Relaxed structures from a DFT study of the reaction O-H* + O-Ti(OiPr)3* → (O)2Ti(OiPr)2* + iPrOH (later ligand exchange; following O-H* + Ti(OiPr)4 → O-Ti(OiPr)3* + iPrOH; the grafted Ti is bonded to one O and one OH of the surface) on hydroxylated anatase TiO2(001), with 4.7 terminal OH per nm²

They can include metastable forms and reference structures, such as a clean host or a free molecule. Learned potentials proposed many of the starting structures, and made any amorphous part.

A slab (C9H32O81Ti37), relaxed in r2SCAN+rVV10 with the first 63 atoms held:
159
Lattice="11.3252 0 0 0 11.3252 0 0 0 30" pbc="T T F"
H 8.209 0.358 6
H 1.219 0.565 6.51
H 5.074 3.08 6.616
O 7.602 0.597 6.709
H 11.316 2.146 6.725
O 0.296 0.587 6.818
O 3.492 0.589 6.821
H 3.692 1.567 6.768
H 7.426 2.144 6.76
O 11.254 3.138 6.788
O 4.137 3.077 6.883
O 7.269 3.125 6.881
O 0.017 5.879 7.621
O 3.733 5.895 7.627
O 7.56 5.909 7.598
O 11.28 9.149 7.622
O 3.805 9.166 7.598
O 7.571 9.197 7.658
Ti 11.31 4.165 8.206
Ti 3.755 10.856 8.22
Ti 7.536 10.867 8.233
Ti 3.772 4.221 8.28
Ti 7.527 4.213 8.252
Ti 11.322 10.812 8.269
Ti -0.001 7.499 8.414
Ti 3.772 7.538 8.405
Ti 7.549 7.511 8.417
O 9.453 11.131 8.65
O 5.666 11.151 8.643
O 1.91 3.917 8.657
O 9.411 4.004 8.693
O 5.644 4.198 8.778
O 5.663 7.532 8.775
O 9.434 7.519 8.785
O 1.884 7.566 8.78
O 1.871 10.9 8.752
O 3.765 3.738 10.233
O 7.541 3.722 10.218
O 11.323 3.737 10.187
O 7.551 11.246 10.197
O 11.315 11.25 10.237
O 3.781 11.277 10.204
O 3.774 7.502 10.328
O 7.546 7.479 10.333
O 11.324 7.494 10.337
Ti 1.874 3.714 10.639
Ti 9.431 3.734 10.633
Ti 5.655 11.305 10.639
Ti 9.438 11.298 10.65
Ti 5.659 3.75 10.664
Ti 1.887 7.501 10.727
Ti 5.658 7.518 10.728
Ti 9.437 7.51 10.728
Ti 1.89 11.271 10.658
O 1.876 1.839 11.058
O 5.665 1.846 11.06
O 9.434 1.844 11.06
O 1.883 5.615 11.093
O 5.657 5.632 11.125
O 9.435 5.617 11.103
O 1.894 9.389 11.119
O 5.66 9.404 11.093
O 9.427 9.398 11.096
O 1.894 11.29 12.645
O 5.653 11.281 12.598
O 9.434 11.301 12.64
O 1.88 3.724 12.671
O 5.655 3.73 12.693
O 9.433 3.734 12.681
O 1.884 7.499 12.698
O 5.651 7.514 12.698
O 9.424 7.522 12.666
Ti 1.883 9.405 13.044
Ti 5.654 9.409 13.033
Ti 9.43 9.422 13.03
Ti 1.884 1.839 13.109
Ti 5.659 1.827 13.071
Ti 9.45 1.87 13.104
Ti 1.875 5.583 13.114
Ti 5.651 5.59 13.128
Ti 9.421 5.614 13.093
O 3.771 9.428 13.439
O 7.542 9.427 13.433
O 11.319 9.44 13.426
O 7.555 1.837 13.508
O 3.784 1.859 13.519
O 11.323 1.855 13.54
O 11.318 5.634 13.527
O 3.757 5.629 13.576
O 7.531 5.615 13.554
O 5.678 1.332 14.944
O 1.916 1.55 15.039
O 9.435 6.042 14.986
O 1.882 9.411 14.989
O 5.656 9.401 14.988
O 9.432 9.367 14.978
O 9.41 1.674 15.088
O 1.84 5.77 15.124
O 5.657 5.776 15.124
Ti 11.316 9.435 15.35
Ti 3.77 9.387 15.362
Ti 7.545 9.384 15.356
Ti 3.804 1.349 15.476
Ti 0.012 1.444 15.542
Ti 7.545 1.362 15.455
Ti 3.77 6.028 15.545
Ti 7.556 6.064 15.526
Ti 11.298 6.102 15.486
O 3.742 7.719 16.131
O 0.031 7.771 16.121
O 7.597 11.025 16.144
O 7.513 7.753 16.159
O 3.76 10.996 16.185
O 11.293 11.049 16.159
O 4.099 2.467 16.817
O 7.127 2.529 16.822
O 0.132 2.532 16.877
H 3.956 3.469 16.903
O 7.89 4.984 16.911
H 6.172 2.54 17.031
H 7.625 4.02 16.956
O 3.702 4.942 16.99
O 10.848 5.047 16.955
H 9.877 4.94 17.054
H 2.922 4.976 17.66
H 2.084 0.919 17.9
H 1.628 7.017 17.899
Ti 0.464 3.67 18.384
O 1.713 5.076 18.565
H 11.294 0.137 18.879
C 1.639 6.482 18.859
C 1.919 1.057 18.976
H 8.242 2.307 19.116
H 3.792 6.627 19.061
H 10.808 6.568 19.059
O 1.416 2.369 19.16
H 1.285 10.35 19.269
C 0.898 0.033 19.44
H 3.937 1.699 19.354
O 10.335 3.871 19.383
H 3.689 11.279 19.505
C 0.377 6.825 19.625
C 2.892 6.873 19.626
C 3.246 0.932 19.701
H 9.533 1.333 19.842
H 0.357 7.897 19.833
H 2.891 7.948 19.818
C 8.813 2.132 20.028
H 0.693 0.149 20.507
C 9.537 3.394 20.459
H 0.355 6.289 20.577
H 2.924 6.348 20.582
H 8.802 4.185 20.656
H 3.1 1.043 20.778
H 8.127 1.803 20.811
H 11.167 2.432 21.48
C 10.404 3.185 21.687
H 10.903 4.113 21.97
H 9.795 2.848 22.527

A slab (C6H24O80Ti37), relaxed in r2SCAN+rVV10 with the first 63 atoms held:
147
Lattice="11.3252 0 0 0 11.3252 0 0 0 30" pbc="T T F"
H 8.209 0.358 6
H 1.219 0.565 6.51
H 5.074 3.08 6.616
O 7.602 0.597 6.709
H 11.316 2.146 6.725
O 0.296 0.587 6.818
O 3.492 0.589 6.821
H 3.692 1.567 6.768
H 7.426 2.144 6.76
O 11.254 3.138 6.788
O 4.137 3.077 6.883
O 7.269 3.125 6.881
O 0.017 5.879 7.621
O 3.733 5.895 7.627
O 7.56 5.909 7.598
O 11.28 9.149 7.622
O 3.805 9.166 7.598
O 7.571 9.197 7.658
Ti 11.31 4.165 8.206
Ti 3.755 10.856 8.22
Ti 7.536 10.867 8.233
Ti 3.772 4.221 8.28
Ti 7.527 4.213 8.252
Ti 11.322 10.812 8.269
Ti -0.001 7.499 8.414
Ti 3.772 7.538 8.405
Ti 7.549 7.511 8.417
O 9.453 11.131 8.65
O 5.666 11.151 8.643
O 1.91 3.917 8.657
O 9.411 4.004 8.693
O 5.644 4.198 8.778
O 5.663 7.532 8.775
O 9.434 7.519 8.785
O 1.884 7.566 8.78
O 1.871 10.9 8.752
O 3.765 3.738 10.233
O 7.541 3.722 10.218
O 11.323 3.737 10.187
O 7.551 11.246 10.197
O 11.315 11.25 10.237
O 3.781 11.277 10.204
O 3.774 7.502 10.328
O 7.546 7.479 10.333
O 11.324 7.494 10.337
Ti 1.874 3.714 10.639
Ti 9.431 3.734 10.633
Ti 5.655 11.305 10.639
Ti 9.438 11.298 10.65
Ti 5.659 3.75 10.664
Ti 1.887 7.501 10.727
Ti 5.658 7.518 10.728
Ti 9.437 7.51 10.728
Ti 1.89 11.271 10.658
O 1.876 1.839 11.058
O 5.665 1.846 11.06
O 9.434 1.844 11.06
O 1.883 5.615 11.093
O 5.657 5.632 11.125
O 9.435 5.617 11.103
O 1.894 9.389 11.119
O 5.66 9.404 11.093
O 9.427 9.398 11.096
O 5.655 11.285 12.602
O 9.434 11.3 12.638
O 1.871 3.72 12.672
O 5.661 3.725 12.697
O 9.437 3.727 12.68
O 1.891 7.504 12.689
O 5.654 7.518 12.695
O 9.42 7.514 12.68
O 1.893 11.294 12.65
Ti 1.889 9.408 13.035
Ti 5.658 9.411 13.029
Ti 9.426 9.418 13.024
Ti 5.663 1.831 13.077
Ti 1.886 1.851 13.11
Ti 9.448 1.869 13.101
Ti 1.87 5.596 13.112
Ti 5.655 5.596 13.13
Ti 9.427 5.606 13.115
O 3.775 9.42 13.434
O 7.54 9.414 13.425
O 11.32 9.412 13.406
O 3.776 1.845 13.529
O 7.562 1.822 13.515
O 11.317 5.625 13.529
O 11.32 1.816 13.554
O 3.762 5.616 13.556
O 7.535 5.613 13.568
O 5.679 1.388 14.961
O 9.44 5.928 15.043
O 1.883 9.43 14.98
O 5.657 9.438 14.988
O 9.432 9.412 14.967
O 1.902 1.659 15.076
O 9.421 1.716 15.107
O 5.635 5.828 15.102
O 1.868 5.872 15.069
Ti 7.545 9.398 15.349
Ti 11.318 9.436 15.319
Ti 3.771 9.411 15.352
Ti 0.009 1.437 15.546
Ti 3.8 1.381 15.495
Ti 7.551 1.377 15.471
Ti 3.759 6.067 15.523
Ti 7.547 6.07 15.546
Ti 11.306 6.133 15.513
O 0.006 7.817 16.123
O 3.75 7.753 16.122
O 7.535 7.777 16.149
O 7.601 11.043 16.143
O 11.306 11.073 16.116
O 3.743 11.032 16.169
O 4.128 2.458 16.878
O 7.142 2.502 16.878
H 3.993 3.455 16.903
H 7.497 4.044 16.99
O 3.68 4.959 16.972
O 7.626 5.032 16.968
O 11.258 5.195 17.023
O 0.07 2.382 17.056
H 6.185 2.492 17.08
H 2.979 4.858 17.657
Ti 0.21 3.819 18.152
O 1.9 4.027 18.824
H 8.436 3.075 19.025
H 2.922 1.58 19.155
H 4.521 3.546 19.31
O 10.337 3.689 19.445
H 8.417 5.502 19.498
H 1.336 1.664 19.948
C 8.996 3.465 19.882
C 2.379 1.983 20.012
C 2.488 3.497 20.024
C 3.925 3.975 20.118
H 3.979 5.062 20.054
C 8.398 4.787 20.32
H 9.455 1.491 20.624
H 7.358 4.644 20.623
H 2.803 1.565 20.927
H 1.913 3.903 20.867
C 9.022 2.424 20.985
H 4.357 3.663 21.071
H 8.957 5.192 21.166
H 8.007 2.222 21.332
H 9.614 2.784 21.829

A slab (C6H24O80Ti37), relaxed in r2SCAN+rVV10 with the first 63 atoms held:
147
Lattice="11.3252 0 0 0 11.3252 0 0 0 30" pbc="T T F"
H 8.209 0.358 6
H 1.219 0.565 6.51
H 5.074 3.08 6.616
O 7.602 0.597 6.709
H 11.316 2.146 6.725
O 0.296 0.587 6.818
O 3.492 0.589 6.821
H 3.692 1.567 6.768
H 7.426 2.144 6.76
O 11.254 3.138 6.788
O 4.137 3.077 6.883
O 7.269 3.125 6.881
O 0.017 5.879 7.621
O 3.733 5.895 7.627
O 7.56 5.909 7.598
O 11.28 9.149 7.622
O 3.805 9.166 7.598
O 7.571 9.197 7.658
Ti 11.31 4.165 8.206
Ti 3.755 10.856 8.22
Ti 7.536 10.867 8.233
Ti 3.772 4.221 8.28
Ti 7.527 4.213 8.252
Ti 11.322 10.812 8.269
Ti -0.001 7.499 8.414
Ti 3.772 7.538 8.405
Ti 7.549 7.511 8.417
O 9.453 11.131 8.65
O 5.666 11.151 8.643
O 1.91 3.917 8.657
O 9.411 4.004 8.693
O 5.644 4.198 8.778
O 5.663 7.532 8.775
O 9.434 7.519 8.785
O 1.884 7.566 8.78
O 1.871 10.9 8.752
O 3.765 3.738 10.233
O 7.541 3.722 10.218
O 11.323 3.737 10.187
O 7.551 11.246 10.197
O 11.315 11.25 10.237
O 3.781 11.277 10.204
O 3.774 7.502 10.328
O 7.546 7.479 10.333
O 11.324 7.494 10.337
Ti 1.874 3.714 10.639
Ti 9.431 3.734 10.633
Ti 5.655 11.305 10.639
Ti 9.438 11.298 10.65
Ti 5.659 3.75 10.664
Ti 1.887 7.501 10.727
Ti 5.658 7.518 10.728
Ti 9.437 7.51 10.728
Ti 1.89 11.271 10.658
O 1.876 1.839 11.058
O 5.665 1.846 11.06
O 9.434 1.844 11.06
O 1.883 5.615 11.093
O 5.657 5.632 11.125
O 9.435 5.617 11.103
O 1.894 9.389 11.119
O 5.66 9.404 11.093
O 9.427 9.398 11.096
O 5.656 11.285 12.602
O 9.433 11.3 12.639
O 1.872 3.72 12.672
O 5.661 3.724 12.697
O 9.439 3.727 12.679
O 1.892 7.504 12.69
O 5.655 7.519 12.695
O 9.421 7.514 12.68
O 1.894 11.294 12.651
Ti 1.89 9.408 13.035
Ti 5.658 9.41 13.029
Ti 9.425 9.417 13.024
Ti 5.662 1.83 13.077
Ti 1.887 1.852 13.109
Ti 9.445 1.869 13.099
Ti 1.872 5.595 13.114
Ti 5.658 5.595 13.129
Ti 9.432 5.607 13.116
O 3.775 9.421 13.434
O 7.54 9.413 13.425
O 11.321 9.408 13.405
O 3.775 1.843 13.53
O 7.561 1.822 13.513
O 11.319 5.626 13.53
O 11.32 1.816 13.551
O 3.764 5.619 13.555
O 7.537 5.612 13.568
O 5.678 1.393 14.963
O 9.442 5.926 15.043
O 1.883 9.438 14.979
O 5.657 9.445 14.988
O 9.433 9.41 14.967
O 1.9 1.665 15.079
O 9.419 1.721 15.104
O 5.638 5.833 15.098
O 1.87 5.854 15.075
Ti 7.545 9.398 15.349
Ti 11.318 9.434 15.316
Ti 3.771 9.417 15.352
Ti 0.006 1.439 15.539
Ti 3.799 1.387 15.497
Ti 7.55 1.379 15.471
Ti 3.765 6.07 15.52
Ti 7.55 6.069 15.545
Ti 11.307 6.128 15.52
O 0.013 7.816 16.119
O 3.749 7.76 16.115
O 7.533 7.778 16.147
O 7.604 11.046 16.14
O 11.303 11.076 16.106
O 3.739 11.04 16.172
O 4.128 2.463 16.881
O 7.147 2.501 16.883
H 4.017 3.463 16.899
H 7.501 4.043 16.995
O 3.707 4.971 16.976
O 7.626 5.031 16.965
O 11.245 5.205 17.038
O 0.053 2.39 17.051
H 6.192 2.489 17.092
H 2.969 4.846 17.622
Ti 0.226 3.816 18.148
O 1.945 4.005 18.742
H 2.44 1.417 18.874
H 8.6 2.757 19.008
H 3.773 3.44 19.424
O 10.378 3.656 19.465
H 8.189 5.139 19.53
C 2.346 1.897 19.848
C 2.731 3.362 19.757
C 9.085 3.212 19.88
H 1.315 1.8 20.203
C 8.278 4.412 20.336
H 9.862 1.329 20.589
H 2.995 1.374 20.551
H 7.274 4.094 20.625
C 9.268 2.164 20.961
H 2.826 5.155 20.953
C 2.548 4.106 21.065
H 8.754 4.885 21.197
H 8.299 1.779 21.281
H 1.504 4.052 21.381
H 9.774 2.598 21.827
H 3.17 3.664 21.846

A slab (C6H24O80Ti37), relaxed in r2SCAN+rVV10 with the first 63 atoms held:
147
Lattice="11.3252 0 0 0 11.3252 0 0 0 30" pbc="T T F"
H 8.209 0.358 6
H 1.219 0.565 6.51
H 5.074 3.08 6.616
O 7.602 0.597 6.709
H 11.316 2.146 6.725
O 0.296 0.587 6.818
O 3.492 0.589 6.821
H 3.692 1.567 6.768
H 7.426 2.144 6.76
O 11.254 3.138 6.788
O 4.137 3.077 6.883
O 7.269 3.125 6.881
O 0.017 5.879 7.621
O 3.733 5.895 7.627
O 7.56 5.909 7.598
O 11.28 9.149 7.622
O 3.805 9.166 7.598
O 7.571 9.197 7.658
Ti 11.31 4.165 8.206
Ti 3.755 10.856 8.22
Ti 7.536 10.867 8.233
Ti 3.772 4.221 8.28
Ti 7.527 4.213 8.252
Ti 11.322 10.812 8.269
Ti -0.001 7.499 8.414
Ti 3.772 7.538 8.405
Ti 7.549 7.511 8.417
O 9.453 11.131 8.65
O 5.666 11.151 8.643
O 1.91 3.917 8.657
O 9.411 4.004 8.693
O 5.644 4.198 8.778
O 5.663 7.532 8.775
O 9.434 7.519 8.785
O 1.884 7.566 8.78
O 1.871 10.9 8.752
O 3.765 3.738 10.233
O 7.541 3.722 10.218
O 11.323 3.737 10.187
O 7.551 11.246 10.197
O 11.315 11.25 10.237
O 3.781 11.277 10.204
O 3.774 7.502 10.328
O 7.546 7.479 10.333
O 11.324 7.494 10.337
Ti 1.874 3.714 10.639
Ti 9.431 3.734 10.633
Ti 5.655 11.305 10.639
Ti 9.438 11.298 10.65
Ti 5.659 3.75 10.664
Ti 1.887 7.501 10.727
Ti 5.658 7.518 10.728
Ti 9.437 7.51 10.728
Ti 1.89 11.271 10.658
O 1.876 1.839 11.058
O 5.665 1.846 11.06
O 9.434 1.844 11.06
O 1.883 5.615 11.093
O 5.657 5.632 11.125
O 9.435 5.617 11.103
O 1.894 9.389 11.119
O 5.66 9.404 11.093
O 9.427 9.398 11.096
O 5.655 11.285 12.6
O 9.434 11.3 12.639
O 1.871 3.721 12.672
O 5.662 3.725 12.697
O 9.439 3.728 12.68
O 1.895 7.505 12.689
O 5.655 7.518 12.696
O 9.42 7.514 12.681
O 1.892 11.295 12.652
Ti 1.889 9.409 13.035
Ti 5.659 9.41 13.028
Ti 9.425 9.418 13.024
Ti 5.661 1.829 13.076
Ti 1.882 1.852 13.112
Ti 9.448 1.868 13.102
Ti 1.876 5.596 13.11
Ti 5.659 5.594 13.13
Ti 9.43 5.605 13.116
O 3.775 9.426 13.433
O 7.54 9.419 13.426
O 11.321 9.412 13.405
O 3.773 1.846 13.529
O 7.56 1.825 13.513
O 11.32 5.634 13.527
O 11.32 1.823 13.555
O 3.766 5.619 13.556
O 7.538 5.616 13.57
O 5.676 1.37 14.954
O 1.882 9.425 14.979
O 5.658 9.434 14.988
O 9.433 9.405 14.967
O 1.899 1.659 15.081
O 9.418 1.709 15.103
O 5.639 5.819 15.103
O 1.872 5.859 15.068
O 9.445 5.903 15.052
Ti 3.771 9.411 15.35
Ti 7.545 9.395 15.349
Ti 11.318 9.432 15.317
Ti 3.797 1.378 15.491
Ti 7.548 1.372 15.466
Ti 3.764 6.061 15.523
Ti 11.312 6.124 15.51
Ti 0.004 1.435 15.555
Ti 7.551 6.061 15.551
O 3.752 7.749 16.111
O 0.006 7.807 16.115
O 7.537 7.77 16.146
O 7.602 11.038 16.143
O 11.306 11.065 16.115
O 3.738 11.03 16.171
O 4.139 2.461 16.866
O 7.133 2.507 16.859
H 3.999 3.457 16.898
H 7.497 4.043 16.998
O 3.687 4.96 16.98
O 7.624 5.032 16.981
O 11.295 5.189 17.032
O 0.041 2.369 17.065
H 6.175 2.497 17.061
H 2.993 4.855 17.668
Ti 0.215 3.817 18.159
O 1.91 3.976 18.83
H 2.878 1.502 19.044
H 8.157 2.322 19.226
H 4.52 3.438 19.298
H 8.575 4.765 19.279
O 10.35 3.777 19.467
H 1.302 1.574 19.862
C 2.352 1.873 19.926
C 2.486 3.384 20.008
C 9.071 4.113 20.007
C 3.931 3.828 20.131
H 4.009 4.915 20.14
C 8.267 2.839 20.179
H 7.271 3.076 20.557
H 2.78 1.405 20.814
H 8.76 2.173 20.891
H 1.915 3.761 20.866
H 4.354 3.445 21.061
H 9.88 5.758 21.146
C 9.282 4.861 21.309
H 8.32 5.159 21.729
H 9.794 4.223 22.033

A slab (C6H24O80Ti37), relaxed in r2SCAN+rVV10 with the first 63 atoms held:
147
Lattice="11.3252 0 0 0 11.3252 0 0 0 30" pbc="T T F"
H 8.209 0.358 6
H 1.219 0.565 6.51
H 5.074 3.08 6.616
O 7.602 0.597 6.709
H 11.316 2.146 6.725
O 0.296 0.587 6.818
O 3.492 0.589 6.821
H 3.692 1.567 6.768
H 7.426 2.144 6.76
O 11.254 3.138 6.788
O 4.137 3.077 6.883
O 7.269 3.125 6.881
O 0.017 5.879 7.621
O 3.733 5.895 7.627
O 7.56 5.909 7.598
O 11.28 9.149 7.622
O 3.805 9.166 7.598
O 7.571 9.197 7.658
Ti 11.31 4.165 8.206
Ti 3.755 10.856 8.22
Ti 7.536 10.867 8.233
Ti 3.772 4.221 8.28
Ti 7.527 4.213 8.252
Ti 11.322 10.812 8.269
Ti -0.001 7.499 8.414
Ti 3.772 7.538 8.405
Ti 7.549 7.511 8.417
O 9.453 11.131 8.65
O 5.666 11.151 8.643
O 1.91 3.917 8.657
O 9.411 4.004 8.693
O 5.644 4.198 8.778
O 5.663 7.532 8.775
O 9.434 7.519 8.785
O 1.884 7.566 8.78
O 1.871 10.9 8.752
O 3.765 3.738 10.233
O 7.541 3.722 10.218
O 11.323 3.737 10.187
O 7.551 11.246 10.197
O 11.315 11.25 10.237
O 3.781 11.277 10.204
O 3.774 7.502 10.328
O 7.546 7.479 10.333
O 11.324 7.494 10.337
Ti 1.874 3.714 10.639
Ti 9.431 3.734 10.633
Ti 5.655 11.305 10.639
Ti 9.438 11.298 10.65
Ti 5.659 3.75 10.664
Ti 1.887 7.501 10.727
Ti 5.658 7.518 10.728
Ti 9.437 7.51 10.728
Ti 1.89 11.271 10.658
O 1.876 1.839 11.058
O 5.665 1.846 11.06
O 9.434 1.844 11.06
O 1.883 5.615 11.093
O 5.657 5.632 11.125
O 9.435 5.617 11.103
O 1.894 9.389 11.119
O 5.66 9.404 11.093
O 9.427 9.398 11.096
O 5.655 11.285 12.602
O 9.433 11.299 12.638
O 1.872 3.721 12.672
O 5.662 3.725 12.697
O 9.44 3.727 12.68
O 1.892 7.503 12.69
O 5.657 7.519 12.695
O 9.422 7.514 12.681
O 1.896 11.295 12.652
Ti 1.89 9.409 13.035
Ti 5.658 9.411 13.029
Ti 9.426 9.417 13.024
Ti 5.661 1.83 13.076
Ti 1.884 1.851 13.111
Ti 9.446 1.868 13.1
Ti 1.875 5.596 13.112
Ti 5.659 5.595 13.13
Ti 9.431 5.606 13.116
O 3.776 9.421 13.433
O 7.541 9.416 13.426
O 11.322 9.412 13.406
O 3.774 1.845 13.531
O 7.56 1.824 13.511
O 11.32 5.628 13.53
O 11.322 1.817 13.551
O 3.766 5.62 13.555
O 7.538 5.613 13.57
O 5.678 1.382 14.958
O 9.443 5.921 15.046
O 1.884 9.431 14.979
O 5.658 9.442 14.988
O 9.434 9.408 14.967
O 1.9 1.665 15.082
O 9.419 1.712 15.1
O 5.639 5.829 15.101
O 1.872 5.856 15.073
Ti 7.546 9.398 15.349
Ti 11.319 9.432 15.317
Ti 3.772 9.414 15.352
Ti 0.005 1.434 15.546
Ti 3.799 1.385 15.496
Ti 7.55 1.376 15.467
Ti 3.765 6.067 15.52
Ti 7.551 6.067 15.548
Ti 11.309 6.126 15.514
O 0.011 7.81 16.119
O 3.752 7.756 16.117
O 7.534 7.776 16.147
O 7.604 11.043 16.143
O 11.307 11.069 16.113
O 3.737 11.037 16.171
O 4.138 2.462 16.878
O 7.147 2.506 16.87
H 4.02 3.461 16.9
H 7.504 4.041 16.988
O 3.701 4.966 16.976
O 7.628 5.031 16.972
O 11.258 5.189 17.028
O 0.036 2.374 17.058
H 6.192 2.491 17.083
H 2.961 4.841 17.616
Ti 0.208 3.812 18.151
O 1.927 3.984 18.747
H 2.548 1.414 18.834
H 8.617 1.771 19.055
H 8.393 4.235 19.318
H 3.75 3.482 19.485
O 10.356 3.714 19.467
C 2.377 1.866 19.811
C 2.7 3.348 19.774
C 8.581 2.219 20.048
C 9.035 3.665 20
H 1.332 1.712 20.1
H 7.553 2.16 20.412
H 3.008 1.357 20.542
H 9.221 1.645 20.722
H 2.659 5.111 21.019
C 2.438 4.046 21.095
H 9.409 5.354 21.288
H 1.389 3.927 21.378
C 9.045 4.329 21.364
H 8.037 4.35 21.78
H 3.06 3.616 21.882
H 9.692 3.776 22.048

A slab (C6H24O80Ti37), relaxed in r2SCAN+rVV10 with the first 63 atoms held:
147
Lattice="11.3252 0 0 0 11.3252 0 0 0 30" pbc="T T F"
H 8.209 0.358 6
H 1.219 0.565 6.51
H 5.074 3.08 6.616
O 7.602 0.597 6.709
H 11.316 2.146 6.725
O 0.296 0.587 6.818
O 3.492 0.589 6.821
H 3.692 1.567 6.768
H 7.426 2.144 6.76
O 11.254 3.138 6.788
O 4.137 3.077 6.883
O 7.269 3.125 6.881
O 0.017 5.879 7.621
O 3.733 5.895 7.627
O 7.56 5.909 7.598
O 11.28 9.149 7.622
O 3.805 9.166 7.598
O 7.571 9.197 7.658
Ti 11.31 4.165 8.206
Ti 3.755 10.856 8.22
Ti 7.536 10.867 8.233
Ti 3.772 4.221 8.28
Ti 7.527 4.213 8.252
Ti 11.322 10.812 8.269
Ti -0.001 7.499 8.414
Ti 3.772 7.538 8.405
Ti 7.549 7.511 8.417
O 9.453 11.131 8.65
O 5.666 11.151 8.643
O 1.91 3.917 8.657
O 9.411 4.004 8.693
O 5.644 4.198 8.778
O 5.663 7.532 8.775
O 9.434 7.519 8.785
O 1.884 7.566 8.78
O 1.871 10.9 8.752
O 3.765 3.738 10.233
O 7.541 3.722 10.218
O 11.323 3.737 10.187
O 7.551 11.246 10.197
O 11.315 11.25 10.237
O 3.781 11.277 10.204
O 3.774 7.502 10.328
O 7.546 7.479 10.333
O 11.324 7.494 10.337
Ti 1.874 3.714 10.639
Ti 9.431 3.734 10.633
Ti 5.655 11.305 10.639
Ti 9.438 11.298 10.65
Ti 5.659 3.75 10.664
Ti 1.887 7.501 10.727
Ti 5.658 7.518 10.728
Ti 9.437 7.51 10.728
Ti 1.89 11.271 10.658
O 1.876 1.839 11.058
O 5.665 1.846 11.06
O 9.434 1.844 11.06
O 1.883 5.615 11.093
O 5.657 5.632 11.125
O 9.435 5.617 11.103
O 1.894 9.389 11.119
O 5.66 9.404 11.093
O 9.427 9.398 11.096
O 5.677 11.287 12.609
O 9.41 11.294 12.629
O 1.858 3.726 12.671
O 5.659 3.725 12.696
O 9.461 3.721 12.68
O 1.91 7.516 12.664
O 5.663 7.516 12.696
O 9.415 7.504 12.697
O 1.89 11.295 12.658
Ti 1.895 9.414 13.035
Ti 5.676 9.411 13.038
Ti 9.402 9.408 13.031
Ti 5.678 1.834 13.084
Ti 9.418 1.846 13.105
Ti 1.874 1.863 13.096
Ti 1.905 5.615 13.078
Ti 5.685 5.597 13.138
Ti 9.414 5.581 13.12
O 3.779 9.42 13.435
O 7.541 9.393 13.446
O 11.318 9.412 13.404
O 0.001 1.8 13.541
O 3.759 1.821 13.512
O 7.548 1.853 13.531
O 3.772 5.599 13.537
O 11.323 5.667 13.518
O 7.562 5.59 13.576
O 5.645 1.433 14.981
O 1.876 6.053 14.968
O 1.879 9.378 14.981
O 5.656 9.449 14.994
O 9.436 9.468 14.973
O 9.429 1.598 15.053
O 1.894 1.763 15.11
O 9.51 5.741 15.135
O 5.622 5.863 15.091
Ti 3.778 9.42 15.349
Ti 11.314 9.429 15.3
Ti 0.011 6.116 15.443
Ti 7.545 9.392 15.405
Ti 3.773 1.413 15.457
Ti 7.53 1.383 15.536
Ti 11.305 1.423 15.512
Ti 3.767 6.103 15.494
Ti 7.553 6.026 15.618
O 3.781 7.784 16.141
O 11.255 7.766 16.07
O 0.047 11.067 16.098
O 3.698 11.076 16.127
O 7.582 7.799 16.21
O 7.562 11.031 16.215
O 4.147 2.586 16.849
O 7.318 2.495 16.879
H 7.425 3.54 16.918
H 3.639 4.074 16.945
O 7.505 4.948 16.892
O 3.344 5.031 16.904
O 11.174 2.408 17.015
O 0.641 5.14 17.034
H 1.65 5.124 17.023
H 5.097 2.616 17.07
Ti 11.308 3.743 18.194
H 2.572 1.841 18.862
O 9.769 4.162 18.929
H 7.803 4.502 19.186
O 1.273 3.345 19.333
H 8.238 2.069 19.35
H 3.829 3.91 19.429
C 2.292 2.43 19.743
C 8.638 4.137 19.793
C 8.384 2.705 20.223
C 3.491 3.231 20.211
H 0.863 0.97 20.436
H 4.31 2.555 20.463
H 9.092 6.086 20.592
C 1.726 1.52 20.815
H 9.229 2.331 20.808
H 7.488 2.654 20.844
C 8.889 5.078 20.955
H 2.481 0.798 21.131
H 3.233 3.816 21.097
H 9.743 4.737 21.544
H 8.012 5.115 21.603
H 1.418 2.106 21.683
